Relaxed structures: Cmc21 Rb2S3(110) on P-3m1 ZrSe2(0001)

1 cell of Rb2S3(110) on 4 of ZrSe2(0001), with [1-10] along [1-100]; the film is strained by +2.9% and −0.6% in the plane and −0.7% along its normal. The learned potential PET-MAD placed the film on the substrate, for up to three pairs of terminations. DFT then relaxed up to 6 Å on each side of the interface, with the rest of the substrate held and the rest of the film rigid, and the same atoms of each slab alone.

The interface (12 Rb, 18 S, 32 Se and 16 Zr atoms), relaxed in r2SCAN+rVV10:
78
Lattice="0 6.5747 0 -7.5918 0 0 0 0 56" pbc="T T F"
Se -5.692 1.095 7.428
Se -1.897 1.095 7.428
Se -7.59 4.383 7.428
Se -3.795 4.383 7.428
Zr -5.699 3.279 8.99
Zr -1.903 3.279 8.99
Zr -3.801 6.566 8.99
Zr -0.005 6.566 8.99
Se -3.797 2.193 10.548
Se -0.002 2.193 10.548
Se -5.695 5.48 10.548
Se -1.899 5.48 10.548
Se -5.694 1.096 13.566
Se -1.898 1.096 13.566
Se -3.796 4.383 13.566
Se 0 4.383 13.566
Zr -3.796 0 15.134
Zr 0 0 15.134
Zr -5.694 3.287 15.134
Zr -1.898 3.287 15.134
Se -3.796 2.192 16.701
Se 0 2.192 16.701
Se -5.694 5.479 16.701
Se -1.898 5.479 16.701
Se -5.694 1.096 19.759
Se -1.898 1.096 19.759
Se -3.796 4.383 19.759
Se 0 4.383 19.759
Zr -3.796 0 21.326
Zr 0 0 21.326
Zr -5.694 3.287 21.326
Zr -1.898 3.287 21.326
Se -3.796 2.192 22.894
Se 0 2.192 22.894
Se -5.694 5.479 22.894
Se -1.898 5.479 22.894
Se -5.71 1.087 25.908
Se -1.907 1.091 25.908
Se -3.815 4.378 25.903
Se -0.01 4.386 25.906
Zr -0.018 0.012 27.474
Zr -5.719 3.286 27.463
Zr -1.908 3.292 27.464
Zr -3.806 6.567 27.454
Se -3.817 2.184 29.024
Se -1.9 5.487 29.04
Se -0.019 2.204 29.061
Se -5.709 5.491 29.068
Rb -3.713 4.303 31.746
S -2.712 1.034 31.89
Rb -5.872 0.764 33.107
S -1.589 6.357 33.065
S -6.488 4.017 33.724
S -2.759 5.74 34.661
Rb -1.842 2.514 34.754
S -5.321 3.302 35.291
S -6.482 1.914 36.332
Rb -0.063 5.263 36.647
Rb -3.929 6.569 37.567
S -2.71 3.288 37.837
S -1.569 1.909 38.915
Rb -5.665 2.784 39.497
S -6.5 6.104 39.765
S -2.754 1.248 40.501
Rb -1.876 4.575 40.768
S -5.351 5.451 41.38
S -6.53 4.074 42.429
Rb -0.141 0.811 42.69
Rb -3.929 2.082 43.581
S -2.741 5.346 43.861
S -1.572 3.981 44.94
Rb -5.701 4.81 45.571
S -6.544 1.526 45.708
S -2.715 3.376 46.582
Rb -2.046 0.102 46.796
S -5.508 0.873 47.401
Rb -7.533 3.065 48.527
S -6.811 6.339 48.571

The strained slab of Cmc21 Rb2S3(110) alone (12 Rb and 18 S atoms), relaxed in r2SCAN+rVV10:
30
Lattice="0 6.5747 0 -7.5918 0 0 0 0 30.24" pbc="T T F"
S -2.994 0.969 6.7
Rb -3.742 4.237 6.736
S -1.699 6.414 7.864
Rb -5.845 0.633 8.451
S -6.52 3.932 8.685
S -2.754 5.776 9.553
Rb -1.906 2.492 9.689
S -5.365 3.302 10.313
S -6.551 1.949 11.39
Rb -0.122 5.222 11.669
Rb -3.942 6.536 12.552
S -2.723 3.255 12.822
S -1.582 1.876 13.9
Rb -5.678 2.751 14.482
S -6.513 6.071 14.75
S -2.767 1.215 15.486
Rb -1.889 4.542 15.753
S -5.364 5.418 16.365
S -6.543 4.041 17.414
Rb -0.154 0.778 17.675
Rb -3.942 2.049 18.566
S -2.754 5.313 18.846
S -1.585 3.948 19.924
Rb -5.714 4.777 20.556
S -6.557 1.493 20.693
S -2.728 3.343 21.567
Rb -2.059 0.069 21.781
S -5.521 0.84 22.386
Rb -7.546 3.033 23.512
S -6.824 6.306 23.556
